Relaxed crystal structures

Nd3Ni3Sb4 (I-43d), relaxed in r2SCAN:
{"group": "I-43d", "cell": {"a": 9.635}, "sites": [["Nd", "12a", 0.375, 0, 0.25], ["Ni", "12b", 0.875, 0, 0.25], ["Sb", "16c", 0.0721, 0.0721, 0.0721]]}

Fe3Ni2Al5 (R-3m), relaxed in r2SCAN:
{"group": "R-3m", "cell": {"a": 4.064, "c": 24.911}, "sites": [["Fe", "3a", 0, 0, 0], ["Fe", "6c", 0, 0, 0.2004], ["Ni", "6c", 0, 0, 0.3996], ["Al", "6c", 0, 0, 0.1], ["Al", "6c", 0, 0, 0.2999], ["Al", "3b", 0, 0, 0.5]]}

Ni3CuAl6 (P3m1), relaxed in r2SCAN:
{"group": "P3m1", "cell": {"a": 4.028, "c": 9.759}, "sites": [["Al", "1a", 0, 0, 0], ["Al", "1a", 0, 0, 0.5193], ["Cu", "1b", "1/3", "2/3", 0.0915], ["Ni", "1b", "1/3", "2/3", 0.5916], ["Ni", "1c", "2/3", "1/3", 0.4439], ["Ni", "1c", "2/3", "1/3", 0.9462], ["Al", "1b", "1/3", "2/3", 0.3472], ["Al", "1b", "1/3", "2/3", 0.8372], ["Al", "1c", "2/3", "1/3", 0.1969], ["Al", "1c", "2/3", "1/3", 0.6926]]}

Co5Ni4Al11 (R-3m), relaxed in r2SCAN:
{"group": "R-3m", "cell": {"a": 4, "c": 53.607}, "sites": [["Co", "3a", 0, 0, 0], ["Ni", "6c", 0, 0, 0.0899], ["Ni", "6c", 0, 0, 0.18], ["Co", "6c", 0, 0, 0.272], ["Co", "6c", 0, 0, 0.3639], ["Al", "6c", 0, 0, 0.0453], ["Al", "6c", 0, 0, 0.1349], ["Al", "6c", 0, 0, 0.2258], ["Al", "6c", 0, 0, 0.318], ["Al", "6c", 0, 0, 0.41], ["Al", "3b", 0, 0, 0.5]]}

CoNi4Be5 (R-3m), relaxed in r2SCAN:
{"group": "R-3m", "cell": {"a": 3.652, "c": 22.332}, "sites": [["Co", "3a", 0, 0, 0], ["Ni", "6c", 0, 0, 0.1997], ["Ni", "6c", 0, 0, 0.4006], ["Be", "6c", 0, 0, 0.0989], ["Be", "6c", 0, 0, 0.3008], ["Be", "3b", 0, 0, 0.5]]}

Co3NiAl2Si4 (P3m1), relaxed in r2SCAN:
{"group": "P3m1", "cell": {"a": 3.909, "c": 9.148}, "sites": [["Al", "1a", 0, 0, 0], ["Al", "1a", 0, 0, 0.513], ["Ni", "1b", "1/3", "2/3", 0.0922], ["Co", "1b", "1/3", "2/3", 0.5928], ["Co", "1c", "2/3", "1/3", 0.4289], ["Co", "1c", "2/3", "1/3", 0.9344], ["Si", "1b", "1/3", "2/3", 0.3411], ["Si", "1b", "1/3", "2/3", 0.8353], ["Si", "1c", "2/3", "1/3", 0.1871], ["Si", "1c", "2/3", "1/3", 0.6853]]}

Fe2Co2NiAl5 (R-3m), relaxed in r2SCAN:
{"group": "R-3m", "cell": {"a": 4.004, "c": 24.506}, "sites": [["Ni", "3a", 0, 0, 0], ["Co", "6c", 0, 0, 0.2], ["Fe", "6c", 0, 0, 0.3996], ["Al", "6c", 0, 0, 0.1008], ["Al", "6c", 0, 0, 0.299], ["Al", "3b", 0, 0, 0.5]]}

Y2Co3NiSi4 (P-4m2), relaxed in r2SCAN:
{"group": "P-4m2", "cell": {"a": 3.887, "c": 9.647}, "sites": [["Ni", "1a", 0, 0, 0], ["Co", "1b", 0.5, 0.5, 0], ["Co", "1c", 0.5, 0.5, 0.5], ["Co", "1d", 0, 0, 0.5], ["Y", "2g", 0, 0.5, 0.25], ["Si", "2g", 0, 0.5, 0.6205], ["Si", "2g", 0, 0.5, 0.8779]]}

Y2Co3NiGe4 (P-4m2), relaxed in r2SCAN:
{"group": "P-4m2", "cell": {"a": 4.009, "c": 9.871}, "sites": [["Ni", "1a", 0, 0, 0], ["Co", "1b", 0.5, 0.5, 0], ["Co", "1c", 0.5, 0.5, 0.5], ["Co", "1d", 0, 0, 0.5], ["Y", "2g", 0, 0.5, 0.2523], ["Ge", "2g", 0, 0.5, 0.619], ["Ge", "2g", 0, 0.5, 0.8777]]}

Ca2CoNi3Si4 (P-4m2), relaxed in r2SCAN:
{"group": "P-4m2", "cell": {"a": 3.948, "c": 9.679}, "sites": [["Ni", "1a", 0, 0, 0], ["Co", "1b", 0.5, 0.5, 0], ["Ni", "1c", 0.5, 0.5, 0.5], ["Ni", "1d", 0, 0, 0.5], ["Ca", "2g", 0, 0.5, 0.2492], ["Si", "2g", 0, 0.5, 0.6189], ["Si", "2g", 0, 0.5, 0.8817]]}

Ba2CoNi3Si4 (P-4m2), relaxed in PBEsol:
{"group": "P-4m2", "cell": {"a": 4.016, "c": 11.458}, "sites": [["Ni", "1a", 0, 0, 0], ["Co", "1b", 0.5, 0.5, 0], ["Ni", "1c", 0.5, 0.5, 0.5], ["Ni", "1d", 0, 0, 0.5], ["Ba", "2g", 0, 0.5, 0.2498], ["Si", "2g", 0, 0.5, 0.5888], ["Si", "2g", 0, 0.5, 0.9118]]}

Mn2Ni3Al5 (C2/m), relaxed in r2SCAN:
{"group": "C2/m", "cell": {"a": 7.588, "b": 3.918, "c": 8.486, "beta": 98.1}, "sites": [["Mn", "4i", 0.399, 0, 0.2032], ["Ni", "2a", 0, 0, 0], ["Ni", "4i", 0.2116, 0, 0.6067], ["Al", "2d", 0, 0.5, 0.5], ["Al", "4i", 0.0985, 0, 0.3079], ["Al", "4i", 0.3029, 0, 0.9016]]}

Fe2Co2NiAl5 (R3m), relaxed in r2SCAN:
{"group": "R3m", "cell": {"a": 4.033, "c": 27.148}, "sites": [["Al", "3a", 0, 0, 0.0909], ["Fe", "3a", 0, 0, 0.1877], ["Co", "3a", 0, 0, 0.2736], ["Al", "3a", 0, 0, 0.3629], ["Co", "3a", 0, 0, 0.4548], ["Fe", "3a", 0, 0, 0.5451], ["Al", "3a", 0, 0, 0.6423], ["Ni", "3a", 0, 0, 0.732], ["Al", "3a", 0, 0, 0.82], ["Al", "3a", 0, 0, 0.9196]]}

Fe2Co2NiAl5 (P4/mmm), relaxed in r2SCAN:
{"group": "P4/mmm", "cell": {"a": 2.802, "c": 15.175}, "sites": [["Ni", "1a", 0, 0, 0], ["Co", "2g", 0, 0, 0.1896], ["Fe", "2g", 0, 0, 0.3927], ["Al", "2h", 0.5, 0.5, 0.0966], ["Al", "2h", 0.5, 0.5, 0.2866], ["Al", "1d", 0.5, 0.5, 0.5]]}
